Relaxed structures from a DFT study of Pd on Co's site at the basal ⟨a⟩ edge dislocation in Co (P63/mmc)

They can include metastable forms and reference structures, such as a clean host or a free molecule. Learned potentials proposed many of the starting structures, and made any amorphous part.

The defect in the dipole's cell (Co743Pd, net moment 1233.9 μB), relaxed in RPBE with the first 502 atoms held:
744
Lattice="39.1538 0 0 0.0682 24.4975 2.1788 0 0 8.7151" pbc="T T T"
Co 9.427 5.296 0.511
Co 12.111 5.293 0.528
Co 6.728 5.303 0.561
Co 14.832 5.261 0.603
Co 19.924 0.987 0.742
Co 17.309 1.12 0.718
Co 14.694 1.227 0.691
Co 6.795 1.272 0.68
Co 9.428 1.291 0.673
Co 12.07 1.279 0.676
Co 25.227 4.828 0.71
Co 22.678 4.904 0.705
Co 20.113 5.01 0.694
Co 17.511 5.135 0.667
Co 25.126 0.775 0.777
Co 22.529 0.862 0.76
Co 5.88 9.446 0.857
Co 10.704 9.447 0.927
Co 8.297 9.457 0.914
Co 13.114 9.45 0.887
Co 8.098 3.301 1.234
Co 10.758 3.294 1.22
Co 16.056 3.208 1.316
Co 13.414 3.287 1.257
Co 24.245 15.09 1.342
Co 23.881 2.838 1.432
Co 21.295 2.939 1.408
Co 18.688 3.068 1.37
Co 24.046 6.899 1.417
Co 21.556 6.989 1.432
Co 24.162 10.996 1.392
Co 21.711 11.099 1.433
Co 21.816 15.221 1.413
Co 19.091 7.109 1.463
Co 16.668 7.256 1.538
Co 19.27 11.233 1.478
Co 16.831 11.371 1.524
Co 19.377 15.364 1.459
Co 2.073 15.455 1.482
Co 4.541 15.55 1.504
Co 16.923 15.485 1.489
Co 7.018 15.61 1.521
Co 9.498 15.634 1.53
Co 11.977 15.621 1.527
Co 14.454 15.571 1.511
Co 7.053 11.51 1.598
Co 9.497 11.519 1.625
Co 11.937 11.513 1.614
Co 14.385 11.471 1.573
Co 7.105 7.394 1.748
Co 14.284 7.38 1.679
Co 9.499 7.357 1.81
Co 11.901 7.366 1.789
Co 29.078 17.145 2.542
Co 26.68 17.123 2.584
Co 31.478 17.118 2.581
Co 8.084 5.301 2.708
Co 10.768 5.293 2.689
Co 13.466 5.29 2.739
Co 26.629 12.991 2.748
Co 24.3 17.139 2.715
Co 33.857 17.119 2.71
Co 16.184 5.202 2.819
Co 24.104 8.946 2.848
Co 24.179 13.047 2.793
Co 21.736 13.16 2.842
Co 21.909 17.282 2.842
Co 36.248 17.255 2.838
Co 23.828 0.813 2.948
Co 21.228 0.921 2.93
Co 18.617 1.054 2.909
Co 5.487 1.244 2.867
Co 16.001 1.18 2.883
Co 8.109 1.286 2.854
Co 10.75 1.288 2.852
Co 13.384 1.26 2.861
Co 23.953 4.862 2.887
Co 21.398 4.954 2.88
Co 18.818 5.07 2.862
Co 21.639 9.041 2.872
Co 19.189 9.169 2.905
Co 19.297 13.301 2.887
Co 16.854 13.429 2.932
Co 19.474 17.422 2.902
Co 38.682 17.392 2.898
Co 2 17.507 2.923
Co 17 17.535 2.927
Co 4.494 17.596 2.936
Co 14.507 17.618 2.94
Co 6.996 17.656 2.944
Co 9.501 17.681 2.947
Co 12.005 17.668 2.946
Co 1.774 21.559 2.94
Co 17.234 21.588 2.938
Co 4.356 21.657 2.92
Co 6.929 21.723 2.91
Co 12.077 21.736 2.91
Co 14.652 21.68 2.919
Co 9.502 21.751 2.907
Co 26.424 0.747 2.964
Co 16.754 9.315 2.956
Co 14.325 9.43 3.032
Co 4.591 13.5 2.958
Co 14.402 13.522 2.971
Co 7.047 13.562 2.987
Co 9.499 13.581 2.998
Co 11.949 13.57 2.994
Co 22.46 21.324 3.022
Co 35.703 21.3 3.024
Co 38.328 21.434 2.974
Co 19.834 21.465 2.972
Co 9.501 9.449 3.107
Co 7.091 9.462 3.068
Co 11.908 9.45 3.091
Co 25.101 21.222 3.082
Co 27.752 21.205 3.129
Co 30.413 21.201 3.13
Co 33.064 21.208 3.083
Co 6.774 3.299 3.437
Co 9.428 3.297 3.399
Co 12.088 3.293 3.412
Co 27.871 15.05 3.433
Co 17.375 3.14 3.523
Co 14.736 3.26 3.465
Co 25.459 15.054 3.483
Co 25.169 2.801 3.617
Co 22.59 2.884 3.6
Co 19.995 3.001 3.57
Co 22.799 6.94 3.602
Co 20.319 7.046 3.622
Co 22.936 11.042 3.591
Co 25.389 10.961 3.555
Co 20.49 11.164 3.634
Co 23.031 15.149 3.56
Co 20.598 15.294 3.617
Co 3.142 19.59 3.646
Co 15.861 19.616 3.647
Co 5.689 19.667 3.643
Co 8.231 19.712 3.642
Co 10.772 19.718 3.642
Co 13.314 19.685 3.644
Co 21.213 23.411 3.63
Co 18.601 23.545 3.607
Co 3.012 23.633 3.595
Co 5.606 23.722 3.579
Co 13.402 23.739 3.573
Co 15.998 23.662 3.589
Co 8.2 23.768 3.565
Co 10.802 23.773 3.561
Co 17.873 7.18 3.671
Co 18.051 11.304 3.68
Co 15.61 11.429 3.727
Co 18.152 15.428 3.654
Co 3.305 15.506 3.672
Co 15.69 15.533 3.68
Co 5.779 15.585 3.692
Co 8.258 15.627 3.706
Co 10.738 15.632 3.709
Co 13.216 15.601 3.699
Co 34.491 19.244 3.732
Co 23.664 19.266 3.73
Co 21.01 19.397 3.677
Co 37.147 19.369 3.677
Co 0.583 19.487 3.654
Co 18.421 19.517 3.656
Co 26.449 23.228 3.676
Co 29.087 23.209 3.681
Co 23.829 23.294 3.657
Co 15.473 7.331 3.782
Co 5.828 11.487 3.755
Co 8.277 11.519 3.794
Co 10.717 11.517 3.803
Co 13.16 11.499 3.775
Co 26.388 19.205 3.81
Co 29.078 19.205 3.846
Co 31.767 19.197 3.812
Co 13.095 7.382 3.925
Co 8.299 7.373 3.97
Co 10.701 7.354 3.988
Co 27.876 17.14 4.731
Co 30.28 17.137 4.73
Co 25.489 17.111 4.819
Co 32.668 17.101 4.815
Co 6.728 5.302 4.919
Co 9.427 5.296 4.868
Co 12.111 5.294 4.886
Co 25.404 13.011 4.948
Co 14.694 1.227 5.049
Co 6.795 1.272 5.037
Co 9.428 1.291 5.031
Co 12.07 1.279 5.034
Co 17.511 5.135 5.024
Co 14.831 5.261 4.96
Co 25.342 8.911 5.017
Co 22.87 8.989 5.038
Co 22.956 13.097 4.997
Co 20.517 13.23 5.044
Co 23.109 17.205 4.966
Co 35.048 17.182 4.961
Co 25.126 0.775 5.135
Co 22.529 0.862 5.118
Co 19.924 0.987 5.099
Co 17.309 1.12 5.075
Co 25.227 4.828 5.067
Co 22.678 4.904 5.063
Co 20.113 5.01 5.052
Co 20.412 9.102 5.065
Co 17.97 9.241 5.106
Co 18.077 13.368 5.088
Co 15.628 13.481 5.131
Co 37.459 17.326 5.054
Co 20.697 17.355 5.057
Co 0.76 17.452 5.092
Co 18.241 17.482 5.096
Co 3.245 17.555 5.109
Co 5.744 17.63 5.119
Co 13.257 17.647 5.123
Co 15.755 17.58 5.113
Co 8.248 17.673 5.125
Co 10.753 17.679 5.126
Co 0.477 21.499 5.134
Co 18.531 21.53 5.132
Co 3.067 21.612 5.108
Co 15.941 21.639 5.106
Co 5.642 21.695 5.093
Co 8.215 21.742 5.087
Co 10.789 21.749 5.087
Co 13.364 21.713 5.092
Co 5.88 9.446 5.214
Co 15.539 9.382 5.171
Co 13.114 9.45 5.245
Co 5.819 13.536 5.153
Co 8.274 13.576 5.174
Co 10.724 13.579 5.176
Co 13.175 13.552 5.164
Co 34.384 21.243 5.232
Co 23.78 21.263 5.231
Co 21.144 21.395 5.174
Co 37.018 21.367 5.176
Co 10.704 9.447 5.285
Co 8.297 9.457 5.272
Co 26.425 21.207 5.288
Co 29.083 21.204 5.315
Co 31.741 21.198 5.289
Co 8.099 3.301 5.591
Co 10.759 3.294 5.577
Co 13.414 3.287 5.615
Co 26.667 15.046 5.632
Co 29.075 15.052 5.604
Co 18.688 3.068 5.727
Co 16.056 3.208 5.674
Co 24.162 10.996 5.749
Co 24.245 15.089 5.7
Co 6.902 23.75 5.75
Co 9.5 23.775 5.739
Co 12.103 23.761 5.744
Co 23.881 2.838 5.789
Co 21.295 2.939 5.766
Co 24.046 6.899 5.774
Co 21.556 6.989 5.789
Co 19.091 7.109 5.82
Co 21.711 11.099 5.791
Co 19.27 11.233 5.835
Co 21.816 15.221 5.771
Co 19.377 15.364 5.816
Co 2.073 15.455 5.839
Co 16.923 15.485 5.847
Co 38.447 19.429 5.842
Co 1.865 19.542 5.828
Co 19.71 19.459 5.843
Co 4.416 19.633 5.823
Co 17.138 19.57 5.829
Co 6.96 19.694 5.821
Co 9.501 19.72 5.82
Co 12.043 19.706 5.822
Co 14.587 19.655 5.824
Co 22.522 23.348 5.822
Co 25.137 23.254 5.847
Co 19.906 23.478 5.797
Co 17.298 23.608 5.777
Co 4.309 23.683 5.766
Co 14.7 23.706 5.76
Co 16.668 7.256 5.895
Co 16.831 11.371 5.882
Co 14.385 11.471 5.93
Co 4.541 15.55 5.861
Co 7.018 15.61 5.879
Co 9.498 15.634 5.888
Co 11.977 15.621 5.884
Co 14.454 15.571 5.869
Co 22.325 19.331 5.877
Co 35.831 19.305 5.878
Co 27.766 23.214 5.859
Co 14.284 7.38 6.036
Co 7.053 11.51 5.956
Co 9.497 11.519 5.982
Co 11.937 11.513 5.972
Co 25.026 19.218 5.951
Co 27.737 19.205 6.015
Co 30.42 19.202 6.016
Co 33.129 19.204 5.953
Co 7.105 7.393 6.106
Co 11.901 7.366 6.147
Co 9.498 7.357 6.167
Co 26.68 17.123 6.941
Co 29.078 17.146 6.9
Co 31.477 17.117 6.939
Co 10.768 5.293 7.047
Co 8.084 5.301 7.065
Co 13.467 5.29 7.097
Co 26.629 12.991 7.106
Co 24.3 17.137 7.073
Co 33.857 17.12 7.067
Co 5.487 1.244 7.225
Co 16.001 1.18 7.24
Co 8.109 1.286 7.211
Co 10.75 1.288 7.21
Co 13.385 1.26 7.218
Co 23.953 4.862 7.244
Co 21.398 4.954 7.237
Co 18.818 5.07 7.22
Co 16.184 5.202 7.176
Co 24.104 8.946 7.205
Co 21.639 9.041 7.229
Co 24.179 13.047 7.151
Co 21.736 13.16 7.199
Co 19.297 13.3 7.245
Co 21.909 17.282 7.2
Co 36.248 17.255 7.195
Co 26.424 0.747 7.322
Co 23.828 0.813 7.305
Co 21.228 0.921 7.288
Co 18.617 1.054 7.266
Co 19.189 9.169 7.262
Co 16.754 9.314 7.314
Co 16.854 13.429 7.289
Co 4.591 13.5 7.315
Co 14.402 13.522 7.328
Co 7.047 13.562 7.345
Co 19.474 17.422 7.259
Co 38.682 17.392 7.256
Co 2 17.507 7.28
Co 17.001 17.535 7.285
Co 4.494 17.596 7.293
Co 14.507 17.618 7.297
Co 6.996 17.656 7.302
Co 9.501 17.681 7.305
Co 12.005 17.668 7.304
Co 38.328 21.434 7.332
Co 19.834 21.465 7.33
Co 1.774 21.558 7.298
Co 17.234 21.588 7.296
Co 4.356 21.658 7.278
Co 6.929 21.723 7.268
Co 12.077 21.736 7.267
Co 14.652 21.68 7.276
Co 9.502 21.751 7.265
Co 14.325 9.43 7.389
Co 7.091 9.461 7.426
Co 11.908 9.45 7.449
Co 9.499 13.581 7.356
Co 11.949 13.57 7.351
Co 25.101 21.222 7.439
Co 33.064 21.208 7.441
Co 22.461 21.324 7.38
Co 35.703 21.3 7.382
Co 9.501 9.449 7.464
Co 27.753 21.205 7.486
Co 30.413 21.201 7.487
Co 6.773 3.299 7.794
Co 9.428 3.296 7.756
Co 12.088 3.293 7.769
Co 14.736 3.26 7.823
Co 25.459 15.055 7.841
Co 27.871 15.051 7.79
Co 19.995 3.001 7.927
Co 17.375 3.14 7.881
Co 22.936 11.042 7.948
Co 25.389 10.961 7.912
Co 23.031 15.149 7.917
Co 5.605 23.722 7.937
Co 13.402 23.739 7.93
Co 15.998 23.662 7.947
Co 8.2 23.768 7.922
Co 10.802 23.773 7.919
Co 25.169 2.801 7.975
Co 22.59 2.884 7.958
Co 22.799 6.94 7.959
Co 20.319 7.046 7.98
Co 17.873 7.18 8.028
Co 20.49 11.164 7.992
Co 18.051 11.304 8.037
Co 20.598 15.294 7.975
Co 18.152 15.428 8.011
Co 3.305 15.506 8.03
Co 15.69 15.532 8.037
Co 5.779 15.585 8.049
Co 21.01 19.397 8.035
Co 37.147 19.368 8.035
Co 0.583 19.487 8.012
Co 18.421 19.517 8.013
Co 3.142 19.59 8.003
Co 15.861 19.616 8.005
Co 5.689 19.667 8
Co 8.231 19.712 7.999
Co 10.772 19.718 8
Co 13.314 19.685 8.001
Co 26.449 23.228 8.033
Co 29.087 23.209 8.039
Co 23.829 23.294 8.014
Co 21.214 23.411 7.987
Co 18.601 23.545 7.965
Co 3.012 23.633 7.953
Co 15.473 7.33 8.139
Co 15.61 11.429 8.085
Co 5.828 11.487 8.112
Co 13.16 11.5 8.132
Co 8.258 15.627 8.063
Co 10.738 15.632 8.067
Co 13.216 15.601 8.056
Co 34.491 19.245 8.09
Co 23.664 19.265 8.088
Co 8.276 11.519 8.152
Co 10.717 11.517 8.16
Co 26.389 19.205 8.168
Co 29.079 19.205 8.204
Co 31.768 19.196 8.169
Co 8.298 7.372 8.327
Co 10.701 7.354 8.346
Co 13.095 7.382 8.282
Co 27.876 17.14 9.089
Co 30.281 17.137 9.088
Co 25.489 17.112 9.176
Co 32.668 17.101 9.172
Co 25.404 13.012 9.306
Co 23.109 17.205 9.323
Co 35.048 17.182 9.318
Co 25.342 8.911 9.374
Co 22.87 8.989 9.395
Co 20.412 9.102 9.423
Co 22.956 13.097 9.354
Co 20.517 13.23 9.401
Co 18.077 13.368 9.446
Co 37.459 17.326 9.411
Co 20.697 17.355 9.415
Co 0.76 17.452 9.449
Co 5.642 21.695 9.45
Co 8.215 21.742 9.444
Co 10.789 21.749 9.444
Co 13.364 21.713 9.449
Co 17.97 9.241 9.464
Co 15.539 9.382 9.529
Co 5.819 13.536 9.511
Co 15.628 13.481 9.489
Co 8.274 13.576 9.531
Co 10.724 13.579 9.534
Co 13.175 13.551 9.521
Co 18.241 17.482 9.453
Co 3.245 17.555 9.466
Co 5.744 17.63 9.477
Co 13.257 17.647 9.48
Co 15.755 17.58 9.471
Co 8.248 17.673 9.482
Co 10.753 17.679 9.484
Co 21.144 21.395 9.532
Co 37.018 21.367 9.533
Co 0.477 21.499 9.492
Co 18.531 21.53 9.49
Co 3.066 21.612 9.465
Co 15.941 21.639 9.463
Co 26.425 21.207 9.645
Co 31.741 21.198 9.647
Co 34.384 21.243 9.589
Co 23.78 21.263 9.588
Co 29.083 21.204 9.672
Co 26.667 15.047 9.99
Co 29.075 15.052 9.961
Co 17.298 23.608 10.134
Co 4.309 23.683 10.124
Co 6.902 23.75 10.108
Co 14.7 23.706 10.117
Co 9.5 23.776 10.097
Co 12.103 23.761 10.102
Co 22.325 19.33 10.234
Co 35.831 19.305 10.236
Co 38.447 19.429 10.2
Co 1.865 19.542 10.185
Co 19.71 19.459 10.2
Co 4.416 19.632 10.18
Co 17.138 19.57 10.187
Co 6.96 19.694 10.178
Co 9.501 19.72 10.178
Co 12.043 19.706 10.179
Co 14.587 19.655 10.181
Co 27.766 23.214 10.216
Co 22.522 23.348 10.18
Co 25.137 23.254 10.204
Co 19.906 23.478 10.154
Co 25.026 19.219 10.308
Co 33.129 19.204 10.31
Co 27.738 19.205 10.373
Co 30.42 19.201 10.373
Co 4.016 5.225 0.642
Co 38.117 0.95 0.748
Co 1.571 1.083 0.726
Co 4.182 1.201 0.7
Co 27.765 4.784 0.712
Co 30.305 4.78 0.713
Co 32.845 4.817 0.717
Co 35.398 4.844 0.748
Co 37.959 4.983 0.709
Co 1.384 5.099 0.686
Co 27.723 0.73 0.791
Co 30.325 0.724 0.793
Co 32.921 0.755 0.781
Co 35.516 0.836 0.767
Co 2.819 3.166 1.347
Co 5.454 3.277 1.288
Co 29.028 2.747 1.448
Co 26.455 2.772 1.444
Co 31.601 2.762 1.447
Co 34.171 2.816 1.442
Co 36.763 2.908 1.425
Co 0.201 3.029 1.392
Co 26.542 6.841 1.41
Co 29.041 6.818 1.407
Co 31.539 6.833 1.411
Co 39.049 7.077 1.448
Co 26.614 10.938 1.365
Co 29.063 10.919 1.356
Co 31.513 10.932 1.363
Co 33.966 10.987 1.392
Co 36.43 11.08 1.43
Co 36.336 15.197 1.408
Co 34.037 6.884 1.469
Co 36.574 6.967 1.476
Co 2.334 7.208 1.494
Co 38.875 11.201 1.465
Co 2.161 11.334 1.507
Co 38.775 15.334 1.453
Co 4.731 7.352 1.606
Co 4.603 11.449 1.552
Co 29.069 12.982 2.728
Co 31.511 12.985 2.746
Co 2.691 5.162 2.847
Co 5.367 5.279 2.782
Co 26.578 8.887 2.83
Co 29.055 8.866 2.822
Co 31.533 8.882 2.829
Co 33.962 13.035 2.793
Co 36.408 13.139 2.839
Co 36.815 0.891 2.938
Co 0.267 1.018 2.915
Co 2.877 1.146 2.892
Co 26.496 4.801 2.889
Co 29.035 4.778 2.891
Co 31.574 4.793 2.891
Co 34.118 4.842 2.904
Co 36.678 4.927 2.901
Co 0.09 5.039 2.875
Co 34.013 8.938 2.858
Co 36.492 9.025 2.878
Co 38.95 9.137 2.892
Co 2.238 9.271 2.932
Co 38.849 13.269 2.879
Co 2.139 13.397 2.918
Co 29.023 0.722 2.973
Co 31.623 0.736 2.966
Co 34.219 0.791 2.954
Co 4.668 9.404 2.996
Co 30.277 15.048 3.431
Co 1.507 3.097 3.55
Co 4.135 3.23 3.497
Co 27.839 10.924 3.537
Co 30.288 10.922 3.536
Co 32.69 15.045 3.48
Co 30.315 2.75 3.626
Co 27.741 2.754 3.625
Co 32.886 2.783 3.622
Co 35.465 2.858 3.611
Co 38.056 2.965 3.587
Co 27.791 6.824 3.586
Co 30.292 6.821 3.586
Co 25.293 6.865 3.591
Co 32.788 6.855 3.593
Co 35.308 6.923 3.608
Co 37.816 7.02 3.615
Co 1.119 7.14 3.643
Co 32.74 10.955 3.553
Co 35.2 11.028 3.587
Co 37.653 11.14 3.625
Co 35.12 15.129 3.554
Co 37.554 15.267 3.611
Co 0.845 15.397 3.647
Co 36.956 23.381 3.636
Co 0.412 23.509 3.614
Co 3.538 7.281 3.719
Co 0.942 11.267 3.664
Co 3.381 11.396 3.708
Co 31.724 23.216 3.678
Co 34.342 23.273 3.661
Co 5.919 7.396 3.86
Co 27.849 12.983 4.912
Co 30.289 12.981 4.911
Co 32.734 13.004 4.946
Co 1.386 5.099 5.043
Co 4.016 5.225 4.999
Co 27.816 8.872 5.003
Co 30.292 8.87 5.003
Co 32.768 8.908 5.014
Co 35.254 8.973 5.037
Co 35.186 13.083 4.994
Co 37.629 13.204 5.038
Co 27.722 0.729 5.149
Co 30.324 0.724 5.149
Co 32.919 0.756 5.138
Co 35.516 0.833 5.124
Co 38.119 0.952 5.105
Co 1.572 1.084 5.082
Co 4.183 1.201 5.058
Co 27.765 4.784 5.068
Co 30.302 4.779 5.07
Co 32.839 4.811 5.068
Co 35.396 4.886 5.073
Co 37.965 4.979 5.06
Co 37.728 9.081 5.056
Co 1.021 9.203 5.089
Co 3.454 9.341 5.139
Co 0.917 13.334 5.077
Co 3.364 13.453 5.117
Co 5.454 3.277 5.646
Co 31.482 15.041 5.63
Co 0.202 3.028 5.75
Co 2.819 3.165 5.704
Co 34.02 6.885 5.74
Co 36.594 6.97 5.749
Co 26.614 10.938 5.722
Co 29.063 10.92 5.714
Co 31.512 10.935 5.721
Co 33.97 10.988 5.743
Co 33.904 15.075 5.695
Co 29.028 2.746 5.805
Co 26.455 2.772 5.801
Co 31.6 2.76 5.804
Co 34.175 2.814 5.79
Co 36.758 2.907 5.774
Co 26.541 6.84 5.767
Co 29.039 6.818 5.764
Co 31.534 6.833 5.765
Co 39.055 7.077 5.802
Co 36.427 11.08 5.78
Co 38.875 11.204 5.823
Co 36.335 15.196 5.765
Co 38.775 15.333 5.81
Co 33.035 23.238 5.85
Co 35.649 23.321 5.826
Co 38.262 23.444 5.802
Co 1.714 23.573 5.783
Co 2.337 7.209 5.852
Co 2.162 11.334 5.864
Co 4.604 11.449 5.91
Co 30.408 23.208 5.859
Co 4.731 7.352 5.963
Co 5.367 5.28 7.14
Co 29.069 12.982 7.086
Co 31.51 12.987 7.103
Co 33.96 13.036 7.148
Co 2.877 1.146 7.249
Co 26.495 4.801 7.247
Co 29.031 4.777 7.248
Co 31.564 4.788 7.249
Co 34.089 4.799 7.236
Co 36.707 4.893 7.233
Co 0.1 5.036 7.233
Co 2.693 5.162 7.205
Co 26.577 8.888 7.188
Co 29.052 8.867 7.18
Co 31.525 8.886 7.187
Co 33.991 8.975 7.191
Co 36.509 9.062 7.215
Co 36.409 13.14 7.195
Co 38.85 13.27 7.237
Co 29.023 0.722 7.33
Co 31.622 0.734 7.323
Co 34.216 0.791 7.309
Co 36.817 0.89 7.293
Co 0.269 1.016 7.272
Co 38.957 9.142 7.251
Co 2.241 9.272 7.29
Co 2.14 13.397 7.276
Co 4.668 9.404 7.354
Co 30.277 15.048 7.789
Co 32.69 15.045 7.838
Co 38.06 2.964 7.948
Co 1.509 3.095 7.908
Co 4.136 3.229 7.855
Co 27.787 6.824 7.944
Co 30.28 6.821 7.945
Co 25.291 6.865 7.949
Co 32.748 6.853 7.94
Co 27.839 10.925 7.895
Co 30.285 10.923 7.894
Co 32.737 10.956 7.913
Co 35.198 11.043 7.945
Co 35.12 15.127 7.912
Co 30.312 2.747 7.985
Co 27.741 2.754 7.983
Co 32.882 2.781 7.983
Co 35.466 2.847 7.967
Pd 35.307 6.918 7.96
Co 37.856 7.02 7.963
Co 1.131 7.14 8.002
Co 37.655 11.139 7.984
Co 0.943 11.269 8.022
Co 37.554 15.266 7.969
Co 0.846 15.397 8.005
Co 31.724 23.217 8.035
Co 34.342 23.273 8.018
Co 36.956 23.38 7.992
Co 0.412 23.509 7.971
Co 3.543 7.281 8.078
Co 3.382 11.397 8.066
Co 5.92 7.397 8.218
Co 27.85 12.984 9.27
Co 30.29 12.981 9.269
Co 32.735 13.007 9.304
Co 27.816 8.872 9.361
Co 30.295 8.869 9.361
Co 32.775 8.9 9.376
Co 35.254 9.016 9.425
Co 37.724 9.074 9.418
Co 1.019 9.202 9.447
Co 35.187 13.081 9.354
Co 37.629 13.206 9.396
Co 0.916 13.335 9.435
Co 3.453 9.341 9.497
Co 3.364 13.453 9.475
Co 31.481 15.042 9.988
Co 33.904 15.074 10.053
Co 1.714 23.573 10.14
Co 30.407 23.207 10.217
Co 33.035 23.237 10.208
Co 35.649 23.324 10.185
Co 38.262 23.444 10.161
